Relaxed structures from a DFT study of these cases:
- a 2-atom Pt cluster on Cu(100)
- a single Pt adatom on Cu(100)
- a 3-atom Pt cluster on Cu(100)
- a 4-atom Pt cluster on Cu(100)
- a 5-atom Pt cluster on Cu(100)
- a 6-atom Pt cluster on Cu(100)

They can include metastable forms and reference structures, such as a clean host or a free molecule. Learned potentials proposed many of the starting structures, and made any amorphous part.

A slab (Cu80Pt4), relaxed in PBEsol with the first 32 atoms held:
84
Lattice="10.08 0 0 0 10.08 0 0 0 25.623" pbc="T T F"
Cu 0 0 2.002
Cu 2.52 0 2.002
Cu 5.04 0 2.002
Cu 7.56 0 2.002
Cu 0 2.52 2.002
Cu 2.52 2.52 2.002
Cu 5.04 2.52 2.002
Cu 7.56 2.52 2.002
Cu 0 5.04 2.002
Cu 2.52 5.04 2.002
Cu 5.04 5.04 2.002
Cu 7.56 5.04 2.002
Cu 0 7.56 2.002
Cu 2.52 7.56 2.002
Cu 5.04 7.56 2.002
Cu 7.56 7.56 2.002
Cu 1.26 1.26 3.783
Cu 3.78 1.26 3.783
Cu 6.3 1.26 3.783
Cu 8.82 1.26 3.783
Cu 1.26 3.78 3.783
Cu 3.78 3.78 3.783
Cu 6.3 3.78 3.783
Cu 8.82 3.78 3.783
Cu 1.26 6.3 3.783
Cu 3.78 6.3 3.783
Cu 6.3 6.3 3.783
Cu 8.82 6.3 3.783
Cu 1.26 8.82 3.783
Cu 3.78 8.82 3.783
Cu 6.3 8.82 3.783
Cu 8.82 8.82 3.783
Cu 10.077 2.517 5.545
Cu 10.078 0.002 5.56
Cu 2.523 2.526 5.563
Cu 5.038 2.522 5.563
Cu 7.562 2.518 5.56
Cu 0.006 5.042 5.563
Cu 2.528 5.048 5.574
Cu 5.041 5.046 5.582
Cu 7.558 5.039 5.57
Cu 0.002 7.558 5.563
Cu 2.526 7.561 5.581
Cu 5.035 7.555 5.59
Cu 7.557 7.552 5.567
Cu 2.519 10.078 5.57
Cu 5.032 10.078 5.567
Cu 7.557 10.077 5.556
Cu 1.247 1.272 7.332
Cu 3.767 1.259 7.349
Cu 6.296 1.254 7.335
Cu 8.819 1.259 7.342
Cu 1.261 3.781 7.335
Cu 6.312 3.776 7.35
Cu 8.832 3.767 7.332
Cu 8.819 6.287 7.349
Cu 1.256 8.832 7.349
Cu 6.301 8.821 7.341
Cu 8.814 8.816 7.335
Cu 3.785 3.79 7.356
Cu 1.27 6.305 7.356
Cu 3.785 6.305 7.406
Cu 6.309 6.289 7.384
Cu 3.769 8.829 7.384
Cu 7.562 0.002 9.066
Cu 2.438 0.089 9.126
Cu 5.071 0.08 9.119
Cu 0.001 2.521 9.067
Cu 2.516 2.535 9.077
Cu 5.04 2.492 9.075
Cu 7.559 2.49 9.073
Cu 5.069 4.91 9.141
Cu 0.016 5.036 9.077
Cu 2.47 4.99 9.131
Cu 7.649 4.958 9.126
Cu 2.39 7.589 9.141
Cu 5.114 7.634 9.094
Cu 7.64 7.591 9.119
Cu 10.052 7.56 9.074
Cu 10.049 10.079 9.073
Pt 3.756 6.276 10.761
Pt 6.411 6.276 10.762
Pt 3.756 8.931 10.762
Pt 5.11 7.631 12.485

A slab (Cu80Pt5), relaxed in r2SCAN+rVV10 with the first 32 atoms held:
85
Lattice="10.0709 0 0 0 10.0709 0 0 0 25.6" pbc="T T F"
Cu 0 0 2
Cu 2.518 0 2
Cu 5.035 0 2
Cu 7.553 0 2
Cu 0 2.518 2
Cu 2.518 2.518 2
Cu 5.035 2.518 2
Cu 7.553 2.518 2
Cu 0 5.035 2
Cu 2.518 5.035 2
Cu 5.035 5.035 2
Cu 7.553 5.035 2
Cu 0 7.553 2
Cu 2.518 7.553 2
Cu 5.035 7.553 2
Cu 7.553 7.553 2
Cu 1.259 1.259 3.78
Cu 3.777 1.259 3.78
Cu 6.294 1.259 3.78
Cu 8.812 1.259 3.78
Cu 1.259 3.777 3.78
Cu 3.777 3.777 3.78
Cu 6.294 3.777 3.78
Cu 8.812 3.777 3.78
Cu 1.259 6.294 3.78
Cu 3.777 6.294 3.78
Cu 6.294 6.294 3.78
Cu 8.812 6.294 3.78
Cu 1.259 8.812 3.78
Cu 3.777 8.812 3.78
Cu 6.294 8.812 3.78
Cu 8.812 8.812 3.78
Cu 0.001 7.554 5.546
Cu 0.002 0.005 5.564
Cu 2.521 0.003 5.574
Cu 5.037 0.002 5.571
Cu 7.548 0.004 5.566
Cu 0.002 2.521 5.571
Cu 2.52 2.52 5.571
Cu 5.034 2.517 5.569
Cu 7.545 2.517 5.57
Cu 0.003 5.033 5.553
Cu 2.522 5.03 5.566
Cu 5.035 5.027 5.57
Cu 7.546 5.028 5.559
Cu 2.523 7.555 5.564
Cu 5.038 7.555 5.571
Cu 7.55 7.556 5.553
Cu 3.777 1.26 7.347
Cu 8.807 3.769 7.343
Cu 1.273 6.297 7.322
Cu 6.287 6.29 7.343
Cu 8.807 6.289 7.309
Cu 1.259 8.812 7.344
Cu 8.815 8.826 7.322
Cu 1.249 1.267 7.359
Cu 6.295 1.259 7.371
Cu 8.813 1.269 7.351
Cu 1.261 3.776 7.363
Cu 3.777 3.777 7.371
Cu 6.282 3.764 7.372
Cu 3.787 6.295 7.351
Cu 3.785 8.802 7.359
Cu 6.293 8.814 7.363
Cu 10.045 7.527 9.043
Cu 5.116 0.016 9.144
Cu 2.534 2.598 9.144
Cu 7.514 2.562 9.142
Cu 10.04 2.631 9.145
Cu 2.474 5.036 9.124
Cu 5.08 4.996 9.142
Cu 7.569 5.051 9.067
Cu 10.057 5.083 9.054
Cu 2.427 7.519 9.133
Cu 5.149 7.522 9.145
Cu 7.601 7.54 9.054
Cu 2.487 10.04 9.072
Cu 7.554 10.027 9.124
Cu 10.037 9.98 9.133
Cu 5.044 2.526 9.174
Pt 1.228 1.274 10.815
Pt 8.741 1.264 10.84
Pt 3.782 6.223 10.84
Pt 3.792 8.781 10.814
Pt 3.788 1.27 10.947

A slab (Cu80Pt5), relaxed in r2SCAN+rVV10 with the first 32 atoms held:
85
Lattice="10.0709 0 0 0 10.0709 0 0 0 25.6" pbc="T T F"
Cu 0 0 2
Cu 2.518 0 2
Cu 5.035 0 2
Cu 7.553 0 2
Cu 0 2.518 2
Cu 2.518 2.518 2
Cu 5.035 2.518 2
Cu 7.553 2.518 2
Cu 0 5.035 2
Cu 2.518 5.035 2
Cu 5.035 5.035 2
Cu 7.553 5.035 2
Cu 0 7.553 2
Cu 2.518 7.553 2
Cu 5.035 7.553 2
Cu 7.553 7.553 2
Cu 1.259 1.259 3.78
Cu 3.777 1.259 3.78
Cu 6.294 1.259 3.78
Cu 8.812 1.259 3.78
Cu 1.259 3.777 3.78
Cu 3.777 3.777 3.78
Cu 6.294 3.777 3.78
Cu 8.812 3.777 3.78
Cu 1.259 6.294 3.78
Cu 3.777 6.294 3.78
Cu 6.294 6.294 3.78
Cu 8.812 6.294 3.78
Cu 1.259 8.812 3.78
Cu 3.777 8.812 3.78
Cu 6.294 8.812 3.78
Cu 8.812 8.812 3.78
Cu 2.516 2.514 5.541
Cu 10.069 10.068 5.55
Cu 2.517 0.001 5.554
Cu 0 2.518 5.557
Cu 5.038 2.524 5.566
Cu 7.55 2.522 5.565
Cu 2.525 5.037 5.563
Cu 5.043 5.041 5.571
Cu 7.552 5.041 5.58
Cu 10.069 5.034 5.567
Cu 7.549 7.548 5.585
Cu 10.066 7.547 5.565
Cu 2.523 7.553 5.561
Cu 5.04 7.553 5.575
Cu 5.034 10.07 5.566
Cu 7.547 10.069 5.564
Cu 1.258 1.26 7.327
Cu 3.77 1.265 7.333
Cu 6.283 1.258 7.346
Cu 8.805 1.255 7.33
Cu 1.268 3.771 7.326
Cu 3.782 3.773 7.337
Cu 1.259 6.284 7.348
Cu 1.254 8.803 7.322
Cu 8.808 8.817 7.345
Cu 6.298 3.777 7.366
Cu 8.815 3.771 7.355
Cu 3.785 6.302 7.353
Cu 6.295 6.299 7.389
Cu 8.825 6.284 7.376
Cu 3.78 8.825 7.354
Cu 6.285 8.825 7.374
Cu 0.021 0.004 9.059
Cu 7.629 0.042 9.132
Cu 0.016 2.491 9.068
Cu 2.5 2.519 9.062
Cu 7.6 2.514 9.117
Cu 4.981 2.557 9.121
Cu 7.571 4.937 9.139
Cu 0.086 4.96 9.125
Cu 2.534 5.029 9.079
Cu 4.986 5.002 9.131
Cu 0.08 7.592 9.118
Cu 2.497 7.558 9.078
Cu 4.922 7.575 9.148
Cu 7.605 7.607 9.088
Cu 2.47 10.069 9.063
Cu 4.918 0.041 9.151
Pt 6.274 1.364 10.829
Pt 6.244 6.262 10.816
Pt 8.928 6.285 10.765
Pt 6.287 8.891 10.854
Pt 7.613 7.553 12.567

A slab (Cu80Pt5), relaxed in r2SCAN+rVV10 with the first 32 atoms held:
85
Lattice="10.0709 0 0 0 10.0709 0 0 0 25.6" pbc="T T F"
Cu 0 0 2
Cu 2.518 0 2
Cu 5.035 0 2
Cu 7.553 0 2
Cu 0 2.518 2
Cu 2.518 2.518 2
Cu 5.035 2.518 2
Cu 7.553 2.518 2
Cu 0 5.035 2
Cu 2.518 5.035 2
Cu 5.035 5.035 2
Cu 7.553 5.035 2
Cu 0 7.553 2
Cu 2.518 7.553 2
Cu 5.035 7.553 2
Cu 7.553 7.553 2
Cu 1.259 1.259 3.78
Cu 3.777 1.259 3.78
Cu 6.294 1.259 3.78
Cu 8.812 1.259 3.78
Cu 1.259 3.777 3.78
Cu 3.777 3.777 3.78
Cu 6.294 3.777 3.78
Cu 8.812 3.777 3.78
Cu 1.259 6.294 3.78
Cu 3.777 6.294 3.78
Cu 6.294 6.294 3.78
Cu 8.812 6.294 3.78
Cu 1.259 8.812 3.78
Cu 3.777 8.812 3.78
Cu 6.294 8.812 3.78
Cu 8.812 8.812 3.78
Cu 0 2.518 5.542
Cu 0 0 5.558
Cu 2.518 2.518 5.558
Cu 5.036 2.518 5.559
Cu 7.554 2.518 5.558
Cu 0 5.035 5.558
Cu 2.52 5.037 5.566
Cu 5.035 5.038 5.572
Cu 7.551 5.037 5.566
Cu 0 7.553 5.559
Cu 2.52 7.553 5.572
Cu 5.035 7.553 5.586
Cu 7.551 7.553 5.572
Cu 2.52 10.069 5.566
Cu 5.035 10.069 5.572
Cu 7.551 10.069 5.566
Cu 1.252 1.266 7.334
Cu 3.772 1.256 7.344
Cu 6.299 1.256 7.344
Cu 8.819 1.266 7.334
Cu 1.252 3.77 7.334
Cu 3.772 3.78 7.344
Cu 6.299 3.78 7.344
Cu 8.819 3.77 7.334
Cu 1.262 6.29 7.344
Cu 8.809 6.29 7.344
Cu 1.262 8.816 7.344
Cu 8.809 8.816 7.344
Cu 3.772 6.29 7.37
Cu 6.299 6.29 7.37
Cu 3.772 8.817 7.37
Cu 6.299 8.817 7.37
Cu 0 0 9.079
Cu 2.455 0.063 9.118
Cu 5.035 0.116 9.136
Cu 7.616 0.063 9.118
Cu 0.001 2.518 9.07
Cu 2.518 2.518 9.079
Cu 5.036 2.518 9.074
Cu 7.554 2.518 9.079
Cu 5.035 4.92 9.136
Cu 0 5.035 9.079
Cu 2.455 4.973 9.118
Cu 7.616 4.973 9.118
Cu 0 7.553 9.074
Cu 2.402 7.553 9.136
Cu 5.035 7.553 9.069
Cu 7.669 7.553 9.136
Pt 3.688 6.207 10.816
Pt 6.382 6.207 10.816
Pt 3.689 8.9 10.816
Pt 6.382 8.9 10.816
Pt 5.035 7.553 12.623

A slab (Cu80Pt5), relaxed in RPBE with the first 32 atoms held:
85
Lattice="10.3891 0 0 0 10.3891 0 0 0 26.409" pbc="T T F"
Cu 0 0 2.063
Cu 2.598 0 2.063
Cu 5.194 0 2.063
Cu 7.792 0 2.063
Cu 0 2.598 2.063
Cu 2.598 2.598 2.063
Cu 5.194 2.598 2.063
Cu 7.792 2.598 2.063
Cu 0 5.194 2.063
Cu 2.598 5.194 2.063
Cu 5.194 5.194 2.063
Cu 7.792 5.194 2.063
Cu 0 7.792 2.063
Cu 2.598 7.792 2.063
Cu 5.194 7.792 2.063
Cu 7.792 7.792 2.063
Cu 1.299 1.299 3.9
Cu 3.896 1.299 3.9
Cu 6.493 1.299 3.9
Cu 9.091 1.299 3.9
Cu 1.299 3.896 3.9
Cu 3.896 3.896 3.9
Cu 6.493 3.896 3.9
Cu 9.091 3.896 3.9
Cu 1.299 6.493 3.9
Cu 3.896 6.493 3.9
Cu 6.493 6.493 3.9
Cu 9.091 6.493 3.9
Cu 1.299 9.091 3.9
Cu 3.896 9.091 3.9
Cu 6.493 9.091 3.9
Cu 9.091 9.091 3.9
Cu 0.001 0.005 5.734
Cu 2.601 0.004 5.744
Cu 5.198 0.004 5.744
Cu 7.785 0.005 5.738
Cu 0.002 2.602 5.743
Cu 2.601 2.601 5.744
Cu 5.194 2.597 5.744
Cu 7.78 2.598 5.745
Cu 0.004 5.191 5.724
Cu 2.603 5.187 5.739
Cu 5.195 5.182 5.745
Cu 7.782 5.185 5.732
Cu 0.001 7.793 5.717
Cu 2.602 7.793 5.734
Cu 5.199 7.794 5.744
Cu 7.788 7.796 5.724
Cu 1.319 6.496 7.545
Cu 9.084 6.487 7.526
Cu 9.094 9.11 7.545
Cu 1.29 1.306 7.579
Cu 3.896 1.298 7.573
Cu 6.491 1.299 7.607
Cu 9.091 1.31 7.571
Cu 1.306 3.894 7.594
Cu 3.896 3.894 7.607
Cu 6.475 3.877 7.614
Cu 9.086 3.884 7.568
Cu 3.907 6.494 7.572
Cu 6.482 6.488 7.568
Cu 1.3 9.092 7.567
Cu 3.903 9.082 7.579
Cu 6.491 9.098 7.594
Cu 7.808 5.21 9.329
Cu 10.376 5.245 9.312
Cu 7.842 7.779 9.312
Cu 10.361 7.764 9.297
Cu 5.275 0.013 9.429
Cu 7.758 2.635 9.429
Cu 2.61 2.677 9.429
Cu 10.36 2.715 9.424
Cu 2.562 5.203 9.409
Cu 5.233 5.16 9.429
Cu 2.505 7.757 9.411
Cu 5.312 7.763 9.424
Cu 2.557 10.348 9.35
Cu 10.355 10.297 9.411
Cu 7.801 10.354 9.409
Cu 5.191 2.593 9.472
Pt 1.264 1.315 11.115
Pt 9.052 1.308 11.149
Pt 3.906 6.454 11.149
Pt 3.913 9.055 11.115
Pt 3.864 1.266 11.262

A slab (Cu80Pt5), relaxed in PBEsol with the first 32 atoms held:
85
Lattice="10.08 0 0 0 10.08 0 0 0 25.623" pbc="T T F"
Cu 0 0 2.002
Cu 2.52 0 2.002
Cu 5.04 0 2.002
Cu 7.56 0 2.002
Cu 0 2.52 2.002
Cu 2.52 2.52 2.002
Cu 5.04 2.52 2.002
Cu 7.56 2.52 2.002
Cu 0 5.04 2.002
Cu 2.52 5.04 2.002
Cu 5.04 5.04 2.002
Cu 7.56 5.04 2.002
Cu 0 7.56 2.002
Cu 2.52 7.56 2.002
Cu 5.04 7.56 2.002
Cu 7.56 7.56 2.002
Cu 1.26 1.26 3.783
Cu 3.78 1.26 3.783
Cu 6.3 1.26 3.783
Cu 8.82 1.26 3.783
Cu 1.26 3.78 3.783
Cu 3.78 3.78 3.783
Cu 6.3 3.78 3.783
Cu 8.82 3.78 3.783
Cu 1.26 6.3 3.783
Cu 3.78 6.3 3.783
Cu 6.3 6.3 3.783
Cu 8.82 6.3 3.783
Cu 1.26 8.82 3.783
Cu 3.78 8.82 3.783
Cu 6.3 8.82 3.783
Cu 8.82 8.82 3.783
Cu 0.001 7.561 5.549
Cu 0.002 0.005 5.566
Cu 2.523 0.003 5.576
Cu 5.042 0.003 5.574
Cu 7.554 0.005 5.569
Cu 0.002 2.523 5.573
Cu 2.523 2.522 5.574
Cu 5.039 2.519 5.572
Cu 7.551 2.519 5.573
Cu 0.003 5.037 5.555
Cu 2.525 5.034 5.569
Cu 5.039 5.031 5.573
Cu 7.552 5.033 5.562
Cu 2.525 7.562 5.566
Cu 5.043 7.561 5.574
Cu 7.557 7.563 5.555
Cu 8.815 3.772 7.346
Cu 1.274 6.302 7.324
Cu 6.292 6.295 7.346
Cu 8.815 6.295 7.311
Cu 1.26 8.82 7.345
Cu 8.822 8.834 7.324
Cu 1.25 1.269 7.361
Cu 3.781 1.261 7.352
Cu 6.301 1.261 7.376
Cu 8.821 1.27 7.354
Cu 1.263 3.779 7.365
Cu 3.781 3.781 7.376
Cu 6.287 3.767 7.376
Cu 3.79 6.301 7.355
Cu 3.789 8.81 7.361
Cu 6.299 8.823 7.365
Cu 10.053 7.533 9.04
Cu 5.12 0.015 9.146
Cu 2.535 2.6 9.146
Cu 7.522 2.563 9.145
Cu 10.052 2.633 9.145
Cu 2.477 5.042 9.126
Cu 5.083 5.002 9.145
Cu 7.575 5.055 9.065
Cu 10.066 5.088 9.052
Cu 2.428 7.527 9.132
Cu 5.153 7.532 9.145
Cu 7.607 7.546 9.052
Cu 2.487 10.048 9.071
Cu 7.562 10.037 9.126
Cu 10.047 9.988 9.131
Cu 5.048 2.528 9.179
Pt 1.23 1.27 10.812
Pt 8.763 1.265 10.832
Pt 3.785 6.243 10.832
Pt 3.79 8.79 10.812
Pt 3.779 1.259 10.936

A slab (Cu80Pt5), relaxed in RPBE with the first 32 atoms held:
85
Lattice="10.3891 0 0 0 10.3891 0 0 0 26.409" pbc="T T F"
Cu 0 0 2.063
Cu 2.598 0 2.063
Cu 5.194 0 2.063
Cu 7.792 0 2.063
Cu 0 2.598 2.063
Cu 2.598 2.598 2.063
Cu 5.194 2.598 2.063
Cu 7.792 2.598 2.063
Cu 0 5.194 2.063
Cu 2.598 5.194 2.063
Cu 5.194 5.194 2.063
Cu 7.792 5.194 2.063
Cu 0 7.792 2.063
Cu 2.598 7.792 2.063
Cu 5.194 7.792 2.063
Cu 7.792 7.792 2.063
Cu 1.299 1.299 3.9
Cu 3.896 1.299 3.9
Cu 6.493 1.299 3.9
Cu 9.091 1.299 3.9
Cu 1.299 3.896 3.9
Cu 3.896 3.896 3.9
Cu 6.493 3.896 3.9
Cu 9.091 3.896 3.9
Cu 1.299 6.493 3.9
Cu 3.896 6.493 3.9
Cu 6.493 6.493 3.9
Cu 9.091 6.493 3.9
Cu 1.299 9.091 3.9
Cu 3.896 9.091 3.9
Cu 6.493 9.091 3.9
Cu 9.091 9.091 3.9
Cu 2.596 0.001 5.725
Cu 7.786 -0.001 5.735
Cu -0.001 2.599 5.729
Cu 2.597 2.596 5.715
Cu 5.197 2.605 5.739
Cu 7.789 2.603 5.737
Cu 2.606 5.195 5.737
Cu 5.202 5.199 5.745
Cu 10.385 5.193 5.74
Cu 2.604 7.791 5.732
Cu 5.199 7.79 5.746
Cu 10.384 7.785 5.736
Cu 5.194 10.388 5.738
Cu 10.388 10.387 5.72
Cu 7.79 5.198 5.753
Cu 7.788 7.785 5.756
Cu 1.299 1.302 7.546
Cu 1.291 9.078 7.545
Cu 3.894 1.303 7.56
Cu 6.481 1.297 7.568
Cu 9.08 1.295 7.555
Cu 1.303 3.896 7.554
Cu 3.909 3.891 7.57
Cu 6.498 3.896 7.6
Cu 9.087 3.892 7.588
Cu 1.296 6.482 7.573
Cu 3.908 6.501 7.581
Cu 6.495 6.499 7.615
Cu 9.1 6.484 7.6
Cu 3.905 9.104 7.58
Cu 6.486 9.102 7.594
Cu 9.085 9.096 7.568
Cu 0.024 0.005 9.317
Cu 0.016 2.572 9.332
Cu 2.579 2.599 9.328
Cu 2.612 5.187 9.344
Cu 2.576 7.798 9.338
Cu 2.548 10.387 9.324
Cu 5.077 0.03 9.436
Cu 7.87 0.04 9.407
Cu 5.144 2.628 9.407
Cu 7.833 2.586 9.401
Cu 0.078 5.129 9.416
Cu 7.809 5.097 9.426
Cu 5.15 5.167 9.417
Cu 0.078 7.826 9.397
Cu 5.082 7.819 9.431
Cu 7.849 7.855 9.364
Pt 6.473 1.368 11.134
Pt 6.452 6.487 11.115
Pt 9.186 6.502 11.077
Pt 6.506 9.169 11.172
Pt 7.826 7.767 12.917

A slab (Cu80Pt5), relaxed in PBEsol with the first 32 atoms held:
85
Lattice="10.08 0 0 0 10.08 0 0 0 25.623" pbc="T T F"
Cu 0 0 2.002
Cu 2.52 0 2.002
Cu 5.04 0 2.002
Cu 7.56 0 2.002
Cu 0 2.52 2.002
Cu 2.52 2.52 2.002
Cu 5.04 2.52 2.002
Cu 7.56 2.52 2.002
Cu 0 5.04 2.002
Cu 2.52 5.04 2.002
Cu 5.04 5.04 2.002
Cu 7.56 5.04 2.002
Cu 0 7.56 2.002
Cu 2.52 7.56 2.002
Cu 5.04 7.56 2.002
Cu 7.56 7.56 2.002
Cu 1.26 1.26 3.783
Cu 3.78 1.26 3.783
Cu 6.3 1.26 3.783
Cu 8.82 1.26 3.783
Cu 1.26 3.78 3.783
Cu 3.78 3.78 3.783
Cu 6.3 3.78 3.783
Cu 8.82 3.78 3.783
Cu 1.26 6.3 3.783
Cu 3.78 6.3 3.783
Cu 6.3 6.3 3.783
Cu 8.82 6.3 3.783
Cu 1.26 8.82 3.783
Cu 3.78 8.82 3.783
Cu 6.3 8.82 3.783
Cu 8.82 8.82 3.783
Cu 2.519 2.518 5.545
Cu 2.519 0.001 5.556
Cu -0.001 2.521 5.559
Cu 5.043 2.526 5.569
Cu 7.557 2.524 5.567
Cu 2.528 5.042 5.565
Cu 5.048 5.045 5.574
Cu 7.558 5.045 5.583
Cu 10.077 5.039 5.569
Cu 2.526 7.559 5.563
Cu 5.045 7.56 5.577
Cu 7.556 7.554 5.587
Cu 10.074 7.554 5.567
Cu 5.04 10.079 5.569
Cu 7.553 10.078 5.566
Cu 10.078 10.077 5.552
Cu 1.26 1.262 7.327
Cu 3.775 1.266 7.335
Cu 6.288 1.259 7.35
Cu 8.813 1.257 7.331
Cu 1.269 3.776 7.328
Cu 3.786 3.777 7.341
Cu 1.255 8.81 7.323
Cu 8.817 8.825 7.346
Cu 6.303 3.78 7.369
Cu 8.822 3.776 7.357
Cu 1.259 6.289 7.35
Cu 3.789 6.307 7.356
Cu 6.301 6.305 7.393
Cu 8.832 6.29 7.379
Cu 3.784 8.832 7.355
Cu 6.29 8.833 7.376
Cu 0.022 0.005 9.053
Cu 7.637 0.04 9.131
Cu 0.016 2.495 9.065
Cu 2.503 2.522 9.06
Cu 7.606 2.515 9.118
Cu 4.987 2.558 9.123
Cu 7.577 4.94 9.14
Cu 0.083 4.968 9.129
Cu 2.535 5.034 9.076
Cu 4.991 5.008 9.135
Cu 0.078 7.598 9.118
Cu 2.499 7.565 9.074
Cu 7.614 7.618 9.09
Cu 2.473 10.077 9.059
Cu 4.923 0.037 9.152
Cu 4.927 7.583 9.15
Pt 6.279 1.351 10.818
Pt 6.258 6.276 10.809
Pt 8.927 6.295 10.765
Pt 6.299 8.898 10.858
Pt 7.616 7.551 12.562

A slab (Cu80Pt6), relaxed in r2SCAN+rVV10 with the first 32 atoms held:
86
Lattice="10.0709 0 0 0 10.0709 0 0 0 25.6" pbc="T T F"
Cu 0 0 2
Cu 2.518 0 2
Cu 5.035 0 2
Cu 7.553 0 2
Cu 0 2.518 2
Cu 2.518 2.518 2
Cu 5.035 2.518 2
Cu 7.553 2.518 2
Cu 0 5.035 2
Cu 2.518 5.035 2
Cu 5.035 5.035 2
Cu 7.553 5.035 2
Cu 0 7.553 2
Cu 2.518 7.553 2
Cu 5.035 7.553 2
Cu 7.553 7.553 2
Cu 1.259 1.259 3.78
Cu 3.777 1.259 3.78
Cu 6.294 1.259 3.78
Cu 8.812 1.259 3.78
Cu 1.259 3.777 3.78
Cu 3.777 3.777 3.78
Cu 6.294 3.777 3.78
Cu 8.812 3.777 3.78
Cu 1.259 6.294 3.78
Cu 3.777 6.294 3.78
Cu 6.294 6.294 3.78
Cu 8.812 6.294 3.78
Cu 1.259 8.812 3.78
Cu 3.777 8.812 3.78
Cu 6.294 8.812 3.78
Cu 8.812 8.812 3.78
Cu 2.516 2.518 5.565
Cu 5.038 2.518 5.565
Cu 7.558 2.518 5.567
Cu 10.066 2.518 5.567
Cu 2.517 5.04 5.561
Cu 5.036 5.04 5.561
Cu 7.558 5.038 5.564
Cu 10.066 5.038 5.564
Cu 2.515 7.553 5.56
Cu 5.038 7.553 5.56
Cu 7.558 7.553 5.564
Cu 10.066 7.553 5.564
Cu 2.517 10.066 5.561
Cu 5.036 10.066 5.561
Cu 7.558 10.069 5.564
Cu 10.066 10.069 5.564
Cu 1.254 1.25 7.332
Cu 3.776 1.248 7.337
Cu 6.299 1.25 7.332
Cu 1.254 3.786 7.332
Cu 3.777 3.787 7.337
Cu 6.299 3.786 7.332
Cu 1.252 6.29 7.347
Cu 3.777 6.29 7.343
Cu 6.302 6.29 7.347
Cu 1.252 8.816 7.347
Cu 3.777 8.816 7.343
Cu 6.301 8.816 7.347
Cu 8.812 1.256 7.365
Cu 8.812 3.78 7.366
Cu 8.812 6.287 7.363
Cu 8.812 8.819 7.362
Cu 2.495 2.518 9.048
Cu 5.058 2.518 9.048
Cu 7.602 2.518 9.123
Cu 10.022 2.518 9.123
Cu 2.502 5.135 9.135
Cu 5.051 5.135 9.135
Cu 7.579 5.077 9.148
Cu 10.046 5.077 9.148
Cu 0.003 7.553 9.087
Cu 2.521 7.553 9.073
Cu 5.033 7.553 9.073
Cu 7.551 7.553 9.087
Cu 2.502 9.971 9.135
Cu 5.051 9.971 9.135
Cu 7.578 10.03 9.148
Cu 10.045 10.03 9.148
Pt 1.199 1.211 10.901
Pt 3.776 1.184 10.872
Pt 6.353 1.211 10.901
Pt 1.2 3.824 10.901
Pt 6.354 3.824 10.901
Pt 3.777 3.851 10.872

A slab (Cu80Pt6), relaxed in r2SCAN+rVV10 with the first 32 atoms held:
86
Lattice="10.0709 0 0 0 10.0709 0 0 0 25.6" pbc="T T F"
Cu 0 0 2
Cu 2.518 0 2
Cu 5.035 0 2
Cu 7.553 0 2
Cu 0 2.518 2
Cu 2.518 2.518 2
Cu 5.035 2.518 2
Cu 7.553 2.518 2
Cu 0 5.035 2
Cu 2.518 5.035 2
Cu 5.035 5.035 2
Cu 7.553 5.035 2
Cu 0 7.553 2
Cu 2.518 7.553 2
Cu 5.035 7.553 2
Cu 7.553 7.553 2
Cu 1.259 1.259 3.78
Cu 3.777 1.259 3.78
Cu 6.294 1.259 3.78
Cu 8.812 1.259 3.78
Cu 1.259 3.777 3.78
Cu 3.777 3.777 3.78
Cu 6.294 3.777 3.78
Cu 8.812 3.777 3.78
Cu 1.259 6.294 3.78
Cu 3.777 6.294 3.78
Cu 6.294 6.294 3.78
Cu 8.812 6.294 3.78
Cu 1.259 8.812 3.78
Cu 3.777 8.812 3.78
Cu 6.294 8.812 3.78
Cu 8.812 8.812 3.78
Cu 2.516 5.033 5.546
Cu 5.035 7.553 5.542
Cu 2.515 -0.001 5.567
Cu 5.043 0.002 5.568
Cu 7.559 0.005 5.573
Cu 10.068 0.004 5.576
Cu 2.513 2.513 5.564
Cu 5.043 2.516 5.566
Cu 7.557 2.515 5.576
Cu 10.066 2.513 5.581
Cu 5.037 5.033 5.553
Cu 7.552 5.033 5.567
Cu 10.066 5.031 5.564
Cu 2.516 7.554 5.552
Cu 7.555 7.561 5.568
Cu 10.069 7.56 5.565
Cu 3.777 1.249 7.347
Cu 1.259 3.777 7.349
Cu 3.773 3.764 7.321
Cu 1.247 6.291 7.32
Cu 3.779 6.297 7.312
Cu 6.297 6.298 7.329
Cu 8.803 6.294 7.347
Cu 3.78 8.814 7.329
Cu 6.296 8.814 7.344
Cu 1.274 1.251 7.369
Cu 6.293 1.264 7.367
Cu 8.814 1.261 7.382
Cu 6.297 3.78 7.359
Cu 8.804 3.791 7.369
Cu 1.262 8.815 7.359
Cu 8.817 8.811 7.367
Cu 2.542 5.06 9.046
Cu 7.468 2.531 9.147
Cu 0.044 2.561 9.089
Cu 2.556 2.599 9.13
Cu 5.036 2.569 9.117
Cu 4.993 5.05 9.054
Cu 0.081 5.074 9.13
Cu 2.532 7.511 9.054
Cu 5.018 7.536 9.055
Cu 0.051 7.554 9.117
Cu 7.498 7.588 9.12
Cu 0.014 9.986 9.147
Cu 5.07 10.016 9.121
Cu 7.52 10.038 9.138
Cu 7.445 5.066 9.151
Cu 2.549 9.963 9.15
Pt 3.878 1.244 10.827
Pt 8.797 6.396 10.827
Pt 8.769 1.216 10.857
Pt 1.336 1.265 10.867
Pt 8.819 3.854 10.867
Pt 10.057 2.504 12.648
